Relaxed structures: PbTiO3/Ba0.5Pb0.5TiO3 on Ba0.5Pb0.5TiO3(001)

Each layer is strained to the substrate's lattice, and an alloy is one ordered cell. In a superlattice, the layers' middles were held while the interfaces relaxed.

A superlattice of the two layers (Ba5O72Pb19Ti24), relaxed in r2SCAN:
120
Lattice="5.606 0 0 0 5.606 0 0 0 47.2051" pbc="T T T"
Ti 5.494 0.006 0.023
O 4.286 1.406 0.031
Ti 2.657 2.808 0.005
O 1.474 4.207 -0.003
O 4.29 4.188 0.03
Ba 2.753 0.002 1.984
O 2.91 2.802 1.997
Pb 5.375 2.817 2.013
O 0.024 5.599 1.997
Ti 5.521 0.004 3.97
O 1.453 1.406 3.984
O 4.271 1.399 3.97
Ti 2.662 2.804 3.977
O 1.455 4.198 3.985
O 4.275 4.2 3.969
Ba 2.776 0.001 5.958
O 2.888 2.803 5.951
Pb 5.467 2.812 5.969
O 5.604 5.601 5.96
Ti 0 0 7.929
O 1.394 1.409 7.928
O 4.212 1.409 7.931
Ti 2.803 2.803 7.929
O 1.394 4.197 7.928
O 4.212 4.197 7.931
O 0.002 0 9.912
Ba 2.803 0 9.912
Pb 0 2.803 9.912
O 2.8 2.803 9.912
Ti 0 0 11.894
O 1.394 1.409 11.896
O 4.212 1.409 11.892
Ti 2.803 2.803 11.894
O 1.394 4.197 11.896
O 4.212 4.197 11.892
Ba 2.803 0 13.876
O 5.604 0 13.876
Pb 0 2.803 13.876
O 2.806 2.803 13.876
O 1.337 1.405 15.857
O 4.156 1.411 15.855
Ti 2.923 2.802 15.851
O 1.337 4.203 15.858
O 4.155 4.198 15.855
Ti 0.081 5.605 15.865
O 5.591 0.001 17.838
Pb 0.225 2.803 17.826
O 2.689 2.803 17.842
Ba 2.852 0 17.851
Ti 0.111 0.002 19.818
O 1.319 1.41 19.816
O 4.132 1.394 19.833
Ti 2.951 2.802 19.83
O 1.317 4.196 19.816
O 4.131 4.21 19.834
O 5.489 0.001 21.786
Pb 0.256 2.805 21.765
O 2.693 2.805 21.783
Pb 3.056 5.601 21.811
Ti 0.147 0 23.741
O 1.313 1.425 23.736
Ti 2.94 2.799 23.747
O 1.315 4.19 23.733
O 4.114 1.382 23.753
O 4.114 4.224 23.753
O 5.517 0.001 25.705
Pb 0.255 2.799 25.702
O 2.666 2.808 25.701
Pb 3.067 5.597 25.708
O 4.12 1.383 27.628
O 4.123 4.223 27.627
O 1.316 1.419 27.706
Ti 2.949 2.802 27.664
O 1.321 4.194 27.708
Ti 0.127 5.605 27.668
Pb 2.958 -0.001 29.619
O 5.447 0.001 29.62
Pb 0.196 2.802 29.632
O 2.81 2.803 29.618
O 1.399 1.404 31.473
O 1.404 4.207 31.473
Ti 0 0 31.575
Ti 2.803 2.803 31.575
O 4.202 1.399 31.676
O 4.207 4.202 31.676
O 0.137 0 33.529
O 2.666 2.803 33.529
Pb 5.595 2.802 33.529
Pb 2.814 5.605 33.529
O 4.202 1.399 35.381
O 4.207 4.202 35.381
Ti 0 0 35.482
Ti 2.803 2.803 35.482
O 1.399 1.404 35.584
O 1.404 4.207 35.584
Pb 2.792 0.001 37.436
O 5.469 0 37.436
Pb 0.011 2.804 37.436
O 2.94 2.803 37.436
O 1.476 1.391 39.319
O 1.473 4.213 39.317
Ti 5.479 0.001 39.392
O 4.276 1.412 39.446
Ti 2.697 2.807 39.378
O 4.276 4.192 39.448
O 0.152 0 41.35
Pb 2.562 0.018 41.348
O 2.869 2.796 41.347
Pb 5.349 2.807 41.348
Ti 5.466 0.003 43.304
O 1.493 1.379 43.325
O 4.286 1.411 43.281
Ti 2.662 2.811 43.301
O 1.492 4.225 43.323
O 4.291 4.182 43.282
Pb 2.549 0.023 45.236
O 2.931 2.795 45.264
Pb 5.356 2.819 45.284
O 0.096 5.6 45.259
O 1.473 1.392 47.199
